Relaxed structures from a DFT study of interstitial H in amorphous In-Zn oxide (In:Zn = 2:1)

They can include metastable forms and reference structures, such as a clean host or a free molecule. Learned potentials proposed many of the starting structures, and made any amorphous part.

A periodic cell (HIn48O96Zn24, charge +1), relaxed in HSE06:
169
Lattice="13.0828 0 0 0 13.0828 0 0 0 13.0828" pbc="T T T"
In 8.3 7.703 0.03
Zn 9.686 3.696 0.168
O 4.989 11.406 0.292
O 10.508 1.879 0.414
O 6.058 7.976 0.417
O 0.338 2.97 0.596
O 0.061 7.824 0.595
O 5.439 1.181 0.664
O 3.191 8.921 0.812
O 8.145 12.982 0.841
O 3.054 3.245 0.862
O 11.012 5.007 0.922
O 8.13 9.686 0.941
O 2.296 0.135 1.096
O 0.362 11.066 1.059
O 8.111 3.002 1.191
O 10.328 7.87 1.167
In 6.095 9.97 1.172
O 10.666 10.814 1.182
O 5.379 5.325 1.267
Zn 4.212 12.886 1.467
Zn 1.77 1.916 1.597
O 8.026 6.315 1.647
O 1.199 5.352 1.914
In 7.028 1.218 2.028
In 3.357 5.12 2.006
In 12.648 4.085 2.205
In 7.058 4.424 2.173
Zn 10.161 1.608 2.321
Zn 1.784 11.755 2.303
Zn 0.34 7.136 2.404
In 5.855 7.17 2.382
In 10.054 6.218 2.471
In 9.681 9.457 2.465
In 11.997 11.548 2.505
O 3.426 10.891 2.725
O 3.874 6.958 3.039
In 3.026 8.844 2.997
O 11.172 3.064 3.099
O 6.073 9.192 3.106
O 5.106 0.076 3.244
O 11.129 0.132 3.374
O 0.987 2.208 3.403
O 6.296 2.757 3.429
O 12.06 6.001 3.43
O 1.044 8.539 3.502
O 8.595 1.14 3.615
O 3.66 3.941 3.721
O 8.633 10.852 3.678
O 6.38 5.731 3.848
O 0.517 11.966 3.805
O 9.089 4.89 3.853
O 11.372 9.93 3.882
O 9.228 7.893 3.956
Zn 4.719 1.593 4.375
In 4.502 11.423 4.371
In 12.917 0.822 4.459
Zn 0.223 9.966 4.487
In 9.487 12.49 4.536
Zn 2.183 3.126 4.658
In 7.34 9.71 4.792
In 10.463 3.712 4.895
In 8.034 6.397 4.851
In 4.942 4.786 5.023
In 7.507 2.28 5.076
O 3.655 9.355 5.06
In 12.944 6.097 5.321
Zn 10.491 8.832 5.287
O 11.589 2.031 5.614
O 6.052 11.049 5.684
O 1.145 4.306 5.781
O 6.703 7.921 5.78
O 3.176 12.027 5.8
O 6.019 1.175 5.944
O 3.486 2.128 5.858
O 6.393 3.901 6.222
In 4.63 7.951 6.215
O 9.068 2.863 6.304
O 11.589 4.761 6.299
O 11.585 7.631 6.322
O 8.438 12.876 6.349
O 4.065 5.996 6.406
O 8.929 9.579 6.389
O 0.528 10.303 6.373
O 10.911 12.264 6.382
O 0.639 0.708 6.458
O 1.236 7.026 6.481
O 8.653 6.071 6.764
In 2.615 10.283 6.797
In 2.659 0.495 7
In 10.217 1.162 7.035
In 12.904 3.052 6.955
Zn 12.764 12.014 7.057
In 6.347 12.546 7.086
Zn 0.09 8.466 7.184
In 2.247 5.454 7.435
In 5.214 2.47 7.509
In 8.079 8.017 7.547
In 9.317 11.313 7.624
In 7.979 4.273 7.749
In 10.817 6.14 7.756
O 3.694 8.824 7.804
O 4.627 0.414 8.119
O 11.633 1.989 8.395
O 3.923 3.826 8.47
O 1.019 3.882 8.46
O 2.472 11.548 8.501
O 7.002 2.625 8.622
O 6.494 8.404 8.747
O 7.314 11.538 8.675
O 9.44 0.31 8.822
O 9.886 4.481 8.761
O 9.539 7.369 8.882
O 0.71 8.966 8.889
O 12.469 6.14 9.002
O 1.982 1.079 9.072
O 12.643 12.158 9.051
O 10.148 10.301 9.181
Zn 2.43 2.891 9.361
O 2.595 6.31 9.376
H 10.067 0.452 9.539
O 7.344 5.224 9.645
In 13.048 1.067 9.737
In 3.691 8.171 9.754
Zn 10.608 3.086 9.878
In 1.101 10.703 9.872
In 3.506 12.808 9.875
Zn 12.989 4.557 9.974
Zn 6.794 7.006 10.135
In 0.587 7.374 10.211
In 6.68 10.001 10.16
Zn 8.018 12.8 10.192
In 4.105 4.946 10.268
Zn 9.172 5.432 10.391
In 10 8.521 10.489
In 7.18 3.136 10.64
O 4.667 9.848 10.618
In 11.197 11.486 10.555
O 12.313 2.917 10.764
O 4.966 6.766 10.813
O 7.827 8.416 11.13
O 2.726 3.55 11.164
O 2.16 8.582 11.206
O 4.532 0.743 11.257
O 7.449 1.206 11.339
O 9.213 3.544 11.296
O 11.954 8.079 11.271
O 2.404 11.654 11.344
O 9.802 12.74 11.389
O 5.46 3.857 11.497
O 12.897 10.774 11.488
O 7.234 11.464 11.534
O 0.272 5.63 11.65
O 12.972 0.456 11.697
O 9.67 6.594 11.819
O 10.248 10 11.907
In 3.524 10.201 12.325
Zn 6.076 12.996 12.257
Zn 8.994 1.123 12.546
In 4.286 2.435 12.46
Zn 12.192 1.972 12.555
Zn 0.961 12.274 12.64
In 1.603 4.422 12.748
In 11.648 6.532 12.676
Zn 4.886 6.53 12.774
In 8.954 11.326 12.898
O 3 6.028 13.03
Zn 1.956 7.689 13.022
In 12.112 9.593 13.008

A periodic cell (HIn48O96Zn24, charge +1), relaxed in r2SCAN:
169
Lattice="13.0828 0 0 0 13.0828 0 0 0 13.0828" pbc="T T T"
In 8.268 7.7 0.019
Zn 9.667 3.685 0.186
O 5.029 11.432 0.245
O 10.458 1.858 0.398
O 6.051 7.946 0.412
O 0.075 7.834 0.538
O 0.308 2.956 0.621
O 5.429 1.261 0.713
O 7.907 12.959 0.698
O 3.231 8.887 0.803
O 3.015 3.253 0.897
O 11.02 4.97 0.894
O 8.128 9.663 0.977
O 0.447 11.008 0.988
O 2.344 0.148 1.104
O 8.068 2.997 1.169
O 10.341 7.816 1.156
In 6.068 9.953 1.171
O 10.746 10.759 1.198
O 5.399 5.275 1.299
Zn 4.252 12.92 1.457
Zn 1.748 1.895 1.586
O 7.999 6.327 1.69
O 1.211 5.36 1.896
In 3.374 5.09 2.033
In 7.029 1.21 2.074
Zn 1.858 11.736 2.238
Zn 10.2 1.577 2.292
In 12.678 4.057 2.262
In 7.086 4.371 2.292
Zn 0.319 7.129 2.335
In 10.054 6.152 2.434
In 5.874 7.127 2.39
In 9.754 9.39 2.466
In 12.117 11.489 2.483
O 3.471 10.844 2.685
In 3.019 8.799 2.974
O 11.13 3.064 3.084
O 3.884 6.925 3.069
O 6.023 9.176 3.114
O 5.12 0.048 3.26
O 11.247 0.112 3.292
O 0.958 2.26 3.384
O 12.055 6.006 3.391
O 8.678 1.051 3.506
O 1.034 8.476 3.494
O 6.376 2.669 3.618
O 8.689 10.848 3.582
O 3.699 3.865 3.734
O 9.069 4.868 3.817
O 0.639 11.911 3.788
O 6.36 5.678 3.902
O 11.422 9.919 3.899
O 9.18 7.954 4.019
In 4.594 11.306 4.311
In 12.96 0.795 4.437
Zn 4.716 1.562 4.42
Zn 0.275 9.917 4.485
In 9.633 12.418 4.488
Zn 2.184 3.11 4.665
In 7.454 9.614 4.7
In 10.407 3.651 4.895
In 8.044 6.366 4.857
In 4.987 4.65 5.091
O 3.61 9.352 5.055
In 7.594 1.853 5.216
In 12.957 6.139 5.275
Zn 10.513 8.901 5.333
O 11.627 2.002 5.615
O 6.191 10.971 5.577
O 1.145 4.334 5.751
O 6.721 7.88 5.769
O 3.412 2.076 5.867
O 5.895 1.063 6.057
O 3.686 11.984 6.106
O 8.516 0.029 6.153
O 11.567 4.784 6.238
In 4.638 7.905 6.154
O 9.069 2.84 6.337
O 11.588 7.652 6.322
O 10.9 12.14 6.315
O 0.651 0.51 6.394
O 6.366 3.808 6.392
O 4.071 5.949 6.402
O 8.931 9.621 6.379
O 0.576 10.279 6.353
O 1.259 7.052 6.464
O 8.687 6.041 6.764
In 2.635 10.247 6.85
In 12.863 3.146 6.945
Zn 12.722 11.937 7.01
In 2.605 0.457 7.061
In 10.291 1.077 7.085
In 5.736 12.322 7.074
Zn 0.091 8.455 7.186
In 2.25 5.455 7.428
In 8.115 8.022 7.526
In 5.202 2.437 7.603
In 9.095 11.425 7.584
In 7.999 4.198 7.738
In 10.802 6.122 7.728
O 3.773 8.808 7.794
O 4.478 0.51 8.292
O 11.656 2.057 8.376
O 3.906 3.816 8.528
O 1.015 3.91 8.463
O 2.4 11.569 8.509
O 7.077 11.728 8.586
O 7.092 2.415 8.729
O 6.497 8.406 8.7
O 9.564 0.084 8.81
O 9.88 4.446 8.764
O 9.502 7.283 8.914
O 0.754 8.964 8.866
O 12.468 6.126 8.961
O 12.534 12.158 8.984
O 1.885 1.081 9.094
O 9.788 10.245 9.165
Zn 7.795 0.596 9.389
Zn 2.386 2.875 9.379
O 2.561 6.346 9.381
O 7.308 5.175 9.615
In 12.951 1.06 9.745
In 3.702 8.207 9.762
Zn 10.54 3.034 9.892
In 0.965 10.742 9.855
Zn 12.92 4.538 9.967
In 6.701 10.036 10.042
In 3.387 12.843 9.995
Zn 6.78 6.993 10.1
In 0.609 7.349 10.189
In 4.018 4.98 10.319
Zn 9.173 5.455 10.346
In 10.901 11.589 10.347
In 9.936 8.508 10.486
O 4.69 9.915 10.591
In 7.138 3.244 10.749
O 12.222 2.939 10.796
O 4.966 6.784 10.81
H 7.995 11.998 11.037
O 7.755 8.405 11.109
O 7.429 1.205 11.217
O 2.68 3.527 11.184
O 11.951 8.078 11.213
O 2.16 8.605 11.22
O 4.532 0.728 11.339
O 9.179 3.562 11.322
O 12.683 10.936 11.39
O 2.317 11.611 11.363
O 7.316 11.455 11.482
O 5.403 3.932 11.574
O 0.258 5.621 11.624
O 0.108 0.633 11.731
O 9.864 12.695 11.681
O 9.639 6.584 11.811
O 10.172 9.947 11.913
In 3.52 10.204 12.319
Zn 6.158 13.062 12.319
Zn 8.953 1.121 12.461
In 4.238 2.443 12.494
Zn 12.149 1.981 12.575
Zn 0.872 12.261 12.613
In 11.635 6.528 12.654
In 1.562 4.421 12.773
Zn 4.926 6.46 12.777
In 12.104 9.607 12.873
O 3.022 6.004 12.987
Zn 1.981 7.667 13.005
In 9.053 11.321 13.062

A periodic cell (HIn48O96Zn24, charge +1), relaxed in HSE06:
169
Lattice="13.0828 0 0 0 13.0828 0 0 0 13.0828" pbc="T T T"
In 8.273 7.695 0.029
Zn 9.663 3.679 0.173
O 5.035 11.405 0.268
O 10.463 1.857 0.382
O 6.059 7.933 0.423
O 0.053 7.837 0.544
O 0.323 2.97 0.613
O 5.447 1.255 0.707
O 7.928 12.956 0.687
O 3.214 8.917 0.797
O 3.033 3.255 0.891
O 11.023 4.976 0.886
O 8.127 9.66 0.971
O 0.413 11.029 0.981
O 2.349 0.147 1.106
O 8.072 3.022 1.185
O 10.319 7.807 1.183
In 6.075 9.931 1.175
O 10.733 10.751 1.209
O 5.399 5.269 1.316
Zn 4.262 12.922 1.46
Zn 1.762 1.901 1.592
O 8 6.314 1.692
O 1.213 5.347 1.913
In 7.064 1.232 2.038
In 3.376 5.091 2.045
In 12.676 4.065 2.242
Zn 1.849 11.729 2.223
Zn 10.23 1.577 2.289
In 7.073 4.375 2.299
Zn 0.321 7.131 2.343
In 10.054 6.135 2.423
In 5.885 7.118 2.396
In 9.745 9.386 2.474
In 12.103 11.482 2.486
O 3.443 10.828 2.724
O 3.896 6.934 3.044
In 3.034 8.794 2.986
O 11.143 3.08 3.083
O 6.05 9.155 3.104
O 5.077 0.042 3.275
O 11.258 0.106 3.304
O 0.974 2.238 3.394
O 12.056 6.009 3.393
O 8.686 1.032 3.48
O 1.054 8.484 3.481
O 6.403 2.646 3.604
O 8.704 10.835 3.604
O 3.709 3.904 3.763
O 9.1 4.901 3.839
O 0.624 11.906 3.77
O 6.376 5.679 3.915
O 11.427 9.91 3.893
O 9.147 7.984 4.037
In 4.567 11.323 4.324
In 12.976 0.787 4.441
Zn 4.735 1.57 4.423
Zn 0.287 9.922 4.476
In 9.641 12.412 4.48
Zn 2.188 3.12 4.672
In 7.444 9.625 4.709
In 10.413 3.651 4.891
In 8.052 6.384 4.861
In 4.983 4.699 5.116
O 3.623 9.348 5.084
In 7.612 1.818 5.189
In 12.924 6.132 5.28
Zn 10.497 8.911 5.336
O 11.648 2.012 5.615
O 6.18 10.992 5.557
O 1.126 4.335 5.753
O 6.716 7.894 5.783
O 3.414 2.063 5.862
O 8.539 0.033 6.124
O 5.919 1.071 6.069
O 3.691 11.979 6.131
O 11.547 4.79 6.243
In 4.653 7.931 6.201
O 9.059 2.839 6.302
O 11.566 7.65 6.327
O 10.9 12.139 6.317
O 0.672 0.461 6.373
O 6.336 3.837 6.411
O 4.048 5.985 6.406
O 8.918 9.636 6.4
O 0.597 10.265 6.353
O 1.219 7.037 6.457
O 8.668 6.055 6.769
In 2.643 10.252 6.863
In 12.844 3.179 6.95
Zn 12.726 11.923 7.012
In 2.612 0.464 7.051
In 10.3 1.077 7.06
In 5.74 12.326 7.069
Zn 0.083 8.457 7.183
In 2.228 5.48 7.421
In 8.12 8.031 7.528
In 5.216 2.435 7.6
In 9.109 11.433 7.599
In 7.993 4.205 7.723
In 10.795 6.132 7.738
O 3.757 8.812 7.826
O 4.476 0.512 8.286
O 11.666 2.052 8.354
O 1.019 3.924 8.448
O 3.925 3.793 8.534
O 2.403 11.565 8.524
O 7.073 11.717 8.569
O 7.096 2.432 8.721
O 9.868 4.452 8.746
O 6.516 8.416 8.704
O 9.551 0.11 8.77
O 9.505 7.301 8.913
O 0.711 8.966 8.88
O 12.453 6.125 8.976
O 12.536 12.152 8.994
O 1.877 1.091 9.086
O 9.816 10.256 9.174
Zn 7.796 0.599 9.383
Zn 2.383 2.888 9.371
O 2.565 6.331 9.37
O 7.31 5.18 9.61
In 12.946 1.055 9.726
In 3.684 8.182 9.782
Zn 10.541 3.044 9.869
In 0.972 10.735 9.852
Zn 12.949 4.544 9.978
In 6.691 10.029 10.048
In 3.368 12.864 9.987
Zn 6.767 6.999 10.101
In 0.584 7.357 10.191
In 4.032 4.961 10.296
Zn 9.165 5.458 10.344
In 10.932 11.562 10.364
In 9.928 8.511 10.494
O 4.699 9.859 10.619
In 7.146 3.248 10.729
O 12.223 2.934 10.767
O 4.954 6.758 10.809
O 7.758 8.403 11.119
H 8.014 11.973 11.053
O 7.43 1.219 11.206
O 2.684 3.545 11.182
O 11.936 8.067 11.222
O 2.144 8.579 11.208
O 9.175 3.568 11.307
O 4.501 0.719 11.352
O 12.697 10.9 11.384
O 2.329 11.601 11.354
O 5.407 3.904 11.549
O 7.302 11.454 11.465
O 0.264 5.625 11.639
O 9.813 12.648 11.633
O 0.044 0.598 11.703
O 9.637 6.585 11.82
O 10.183 9.935 11.927
In 3.534 10.211 12.319
Zn 6.163 13.066 12.304
Zn 8.969 1.094 12.442
In 4.252 2.443 12.494
Zn 12.167 2.002 12.556
Zn 0.876 12.261 12.595
In 11.633 6.53 12.653
In 1.584 4.433 12.777
Zn 4.912 6.464 12.788
In 12.103 9.605 12.88
O 3.014 6.015 13.029
Zn 1.974 7.684 13.01
In 9.053 11.304 13.061

A periodic cell (HIn48O96Zn24, charge +1), relaxed in r2SCAN:
169
Lattice="13.0828 0 0 0 13.0828 0 0 0 13.0828" pbc="T T T"
In 8.293 7.73 0.01
Zn 9.652 3.713 0.174
O 4.978 11.41 0.249
O 5.929 8.087 0.419
O 10.512 1.926 0.46
O 5.45 1.178 0.641
O 0.327 3.004 0.622
O 13.069 7.839 0.572
O 2.653 9.209 0.845
O 3.049 3.285 0.865
O 10.973 5.001 0.939
O 8.143 12.973 0.919
O 8.163 9.703 0.96
O 2.31 0.169 1.115
O 10.296 7.866 1.144
H 1.291 10.207 1.064
O 0.596 10.941 1.071
O 8.071 3.002 1.179
In 6.153 10.073 1.206
O 10.803 10.768 1.157
O 5.365 5.357 1.252
Zn 4.249 12.881 1.433
Zn 1.769 1.967 1.59
O 7.961 6.374 1.653
O 1.167 5.405 1.896
In 3.331 5.184 2.002
In 7.002 1.205 2.077
In 12.617 4.12 2.218
In 7.029 4.422 2.192
Zn 10.173 1.594 2.336
Zn 0.293 7.164 2.383
In 5.865 7.217 2.375
In 10.017 6.228 2.478
In 9.712 9.448 2.469
Zn 1.901 12.031 2.544
In 12.072 11.445 2.556
O 3.475 10.971 2.716
O 3.85 7.061 2.954
In 2.975 8.922 2.991
O 6.066 9.259 3.132
O 5.18 0.076 3.22
O 11.239 2.997 3.169
O 11.156 0.083 3.298
O 1.018 2.159 3.405
O 12.027 6.025 3.419
O 6.27 2.759 3.491
O 0.993 8.561 3.486
O 8.639 1.164 3.633
O 3.597 3.989 3.696
O 8.67 10.864 3.669
O 9.046 4.84 3.82
O 6.32 5.731 3.845
O 11.383 9.876 3.906
O 0.524 11.967 3.853
O 9.214 7.876 3.964
Zn 4.717 1.536 4.403
In 4.581 11.402 4.386
In 12.837 0.865 4.454
Zn 2.175 3.108 4.65
Zn 0.199 9.885 4.578
In 9.54 12.5 4.564
In 7.999 6.358 4.849
In 7.385 9.698 4.798
In 10.408 3.653 4.927
In 4.94 4.681 5.029
O 3.633 9.371 5.031
In 7.521 2.211 5.131
In 12.937 6.079 5.315
Zn 10.476 8.798 5.316
O 11.493 1.957 5.675
O 6.086 11.017 5.728
O 3.163 12.045 5.738
O 3.5 2.146 5.844
O 1.127 4.285 5.77
O 6.689 7.897 5.764
O 5.99 1.126 5.955
In 4.598 7.912 6.149
O 6.397 3.865 6.256
O 11.573 4.736 6.284
O 11.589 7.619 6.334
O 10.93 12.21 6.306
O 0.631 0.757 6.447
O 9.051 2.839 6.389
O 4.056 5.951 6.381
O 8.929 9.54 6.39
O 0.511 10.308 6.405
O 8.439 12.926 6.356
O 1.243 7.035 6.465
O 8.656 6.039 6.751
In 2.615 10.294 6.788
In 2.65 0.488 7.002
In 12.888 3.006 6.954
Zn 12.753 12.042 7.038
In 6.378 12.527 7.136
In 10.177 1.076 7.209
Zn 0.077 8.447 7.215
In 2.24 5.428 7.421
In 5.215 2.44 7.544
In 8.03 7.984 7.549
In 9.341 11.271 7.641
In 10.791 6.106 7.742
In 7.979 4.238 7.766
O 3.705 8.815 7.756
O 4.625 0.389 8.126
O 11.637 2.023 8.438
O 3.912 3.821 8.466
O 1.006 3.874 8.468
O 2.461 11.554 8.479
O 7.022 2.553 8.652
O 7.343 11.474 8.667
O 9.886 4.449 8.784
O 6.447 8.384 8.765
O 9.463 7.272 8.903
O 0.773 8.963 8.881
O 9.739 12.986 8.916
O 12.472 6.14 8.967
O 12.696 12.194 9.019
O 1.993 1.079 9.068
O 10.305 10.139 9.077
Zn 2.417 2.888 9.375
O 2.596 6.32 9.363
O 7.31 5.198 9.645
In 3.724 8.192 9.713
In 13.049 1.094 9.773
Zn 10.576 3.036 9.918
Zn 12.927 4.545 9.949
In 1.044 10.731 9.872
In 3.515 12.788 9.873
Zn 6.799 6.991 10.14
In 0.635 7.343 10.179
In 6.699 10.032 10.163
Zn 8.259 12.876 10.199
In 4.116 4.956 10.257
Zn 9.164 5.438 10.373
In 10.005 8.504 10.431
In 11.069 11.616 10.379
O 4.664 9.902 10.58
In 7.174 3.136 10.668
O 12.283 2.945 10.816
O 4.968 6.783 10.822
O 7.797 8.405 11.129
O 4.553 0.765 11.235
O 2.729 3.561 11.165
O 11.965 8.065 11.214
O 2.197 8.58 11.204
O 7.502 1.203 11.349
O 9.204 3.563 11.319
O 2.398 11.644 11.331
O 5.461 3.889 11.529
O 12.796 10.919 11.482
O 7.295 11.521 11.511
O 0.265 5.634 11.626
O 9.901 12.77 11.629
O 0.101 0.601 11.769
O 9.662 6.586 11.809
O 10.161 9.991 11.843
Zn 6.107 13.016 12.192
In 3.528 10.169 12.302
In 4.274 2.443 12.463
Zn 8.981 1.153 12.631
Zn 12.177 1.986 12.592
Zn 1.05 12.313 12.631
In 1.592 4.438 12.738
In 11.629 6.506 12.653
Zn 4.905 6.508 12.759
In 12.015 9.565 12.847
In 8.988 11.353 12.926
O 2.984 6.091 13.027
Zn 1.876 7.681 12.995

A periodic cell (HIn48O96Zn24, charge +1), relaxed in HSE06:
169
Lattice="13.0828 0 0 0 13.0828 0 0 0 13.0828" pbc="T T T"
In 8.295 7.727 0.017
Zn 9.64 3.714 0.166
O 4.981 11.381 0.278
O 5.946 8.065 0.432
O 10.517 1.936 0.451
O 5.463 1.185 0.638
O 0.335 3.028 0.626
O 13.042 7.854 0.575
O 2.66 9.22 0.844
O 3.057 3.29 0.857
O 10.963 5.023 0.934
O 8.14 12.974 0.895
O 8.158 9.709 0.954
O 2.319 0.17 1.108
H 1.266 10.215 1.063
O 0.585 10.95 1.062
O 8.069 3.021 1.189
O 10.267 7.864 1.16
In 6.152 10.042 1.21
O 10.799 10.76 1.159
O 5.358 5.349 1.266
Zn 4.264 12.885 1.431
Zn 1.774 1.975 1.598
O 7.958 6.358 1.651
O 1.167 5.408 1.913
In 3.328 5.187 2.014
In 7.027 1.22 2.053
In 12.59 4.166 2.179
In 7.012 4.423 2.189
Zn 10.211 1.602 2.34
Zn 0.286 7.181 2.388
In 5.872 7.204 2.38
In 10.005 6.235 2.483
In 9.704 9.451 2.466
Zn 1.899 12.021 2.521
In 12.056 11.44 2.556
O 3.458 10.949 2.757
O 3.861 7.068 2.934
In 2.985 8.914 3.01
O 6.1 9.232 3.124
O 5.155 0.069 3.228
O 11.274 3.016 3.171
O 11.165 0.079 3.312
O 1.081 2.078 3.433
O 12.024 6.039 3.421
O 6.293 2.742 3.474
O 1.013 8.565 3.488
O 8.645 1.162 3.625
O 3.612 4.022 3.72
O 8.688 10.851 3.688
O 9.078 4.861 3.844
O 0.515 11.951 3.831
O 6.339 5.729 3.854
O 11.392 9.866 3.891
O 9.207 7.878 3.961
Zn 4.738 1.548 4.4
In 4.562 11.416 4.399
In 12.857 0.846 4.464
Zn 0.216 9.905 4.566
In 9.535 12.503 4.559
Zn 2.186 3.11 4.654
In 7.381 9.702 4.801
In 10.422 3.647 4.924
In 8.01 6.367 4.853
In 4.943 4.725 5.049
In 7.525 2.212 5.119
O 3.649 9.362 5.064
In 12.915 6.068 5.317
Zn 10.473 8.798 5.307
O 11.515 1.96 5.669
O 6.09 11.035 5.704
O 3.513 2.138 5.849
O 1.115 4.279 5.767
O 6.694 7.907 5.773
O 3.182 12.035 5.783
O 6.011 1.132 5.962
O 6.391 3.865 6.245
In 4.622 7.936 6.2
O 11.565 4.734 6.287
O 11.576 7.61 6.337
O 10.927 12.213 6.304
O 8.444 12.91 6.345
O 0.641 0.731 6.444
O 9.055 2.828 6.365
O 4.048 5.981 6.39
O 8.927 9.546 6.393
O 0.535 10.298 6.405
O 1.214 7.013 6.462
O 8.64 6.045 6.755
In 2.627 10.295 6.813
In 2.656 0.503 6.992
In 12.884 3.018 6.951
Zn 12.756 12.032 7.04
In 6.375 12.526 7.123
In 10.192 1.068 7.19
Zn 0.079 8.446 7.208
In 2.227 5.443 7.416
In 5.225 2.438 7.535
In 8.054 7.99 7.548
In 9.327 11.282 7.638
In 7.98 4.243 7.755
In 10.797 6.107 7.751
O 3.701 8.816 7.794
O 4.62 0.399 8.125
O 11.647 2.015 8.419
O 3.929 3.804 8.468
O 1.009 3.883 8.451
O 2.463 11.543 8.508
O 7.021 2.579 8.64
O 7.322 11.482 8.659
O 9.88 4.452 8.769
O 6.483 8.398 8.757
O 9.48 7.282 8.899
O 0.733 8.967 8.895
O 9.731 12.997 8.891
O 12.461 6.136 8.986
O 12.686 12.187 9.027
O 1.978 1.089 9.06
O 10.248 10.154 9.097
Zn 2.415 2.899 9.366
O 2.596 6.304 9.354
O 7.314 5.205 9.635
In 3.695 8.165 9.74
In 13.038 1.085 9.762
Zn 10.575 3.042 9.899
In 1.038 10.728 9.875
In 3.488 12.815 9.869
Zn 12.958 4.547 9.96
Zn 6.782 6.998 10.132
In 4.122 4.937 10.241
In 0.604 7.353 10.184
In 6.692 10.025 10.162
Zn 8.252 12.868 10.181
Zn 9.156 5.44 10.368
In 9.986 8.505 10.44
In 11.066 11.602 10.373
O 4.679 9.822 10.63
In 7.181 3.137 10.652
O 12.28 2.94 10.792
O 4.956 6.753 10.819
O 7.793 8.4 11.139
O 2.727 3.576 11.163
O 11.944 8.066 11.22
O 2.168 8.557 11.2
O 4.52 0.749 11.257
O 7.51 1.209 11.327
O 9.197 3.567 11.307
O 2.403 11.628 11.326
O 5.459 3.856 11.501
O 12.783 10.909 11.468
O 7.283 11.516 11.494
O 0.263 5.641 11.646
O 9.89 12.742 11.608
O 0.089 0.599 11.752
O 9.658 6.588 11.815
O 10.155 9.982 11.852
Zn 6.118 13.031 12.184
In 3.53 10.175 12.312
In 4.279 2.443 12.463
Zn 9 1.134 12.611
Zn 12.195 2.007 12.581
Zn 1.064 12.329 12.621
In 1.609 4.45 12.742
In 11.62 6.52 12.652
Zn 4.889 6.514 12.769
In 12.004 9.575 12.839
In 8.969 11.343 12.907
Zn 1.864 7.696 13.004
O 2.974 6.099 13.056
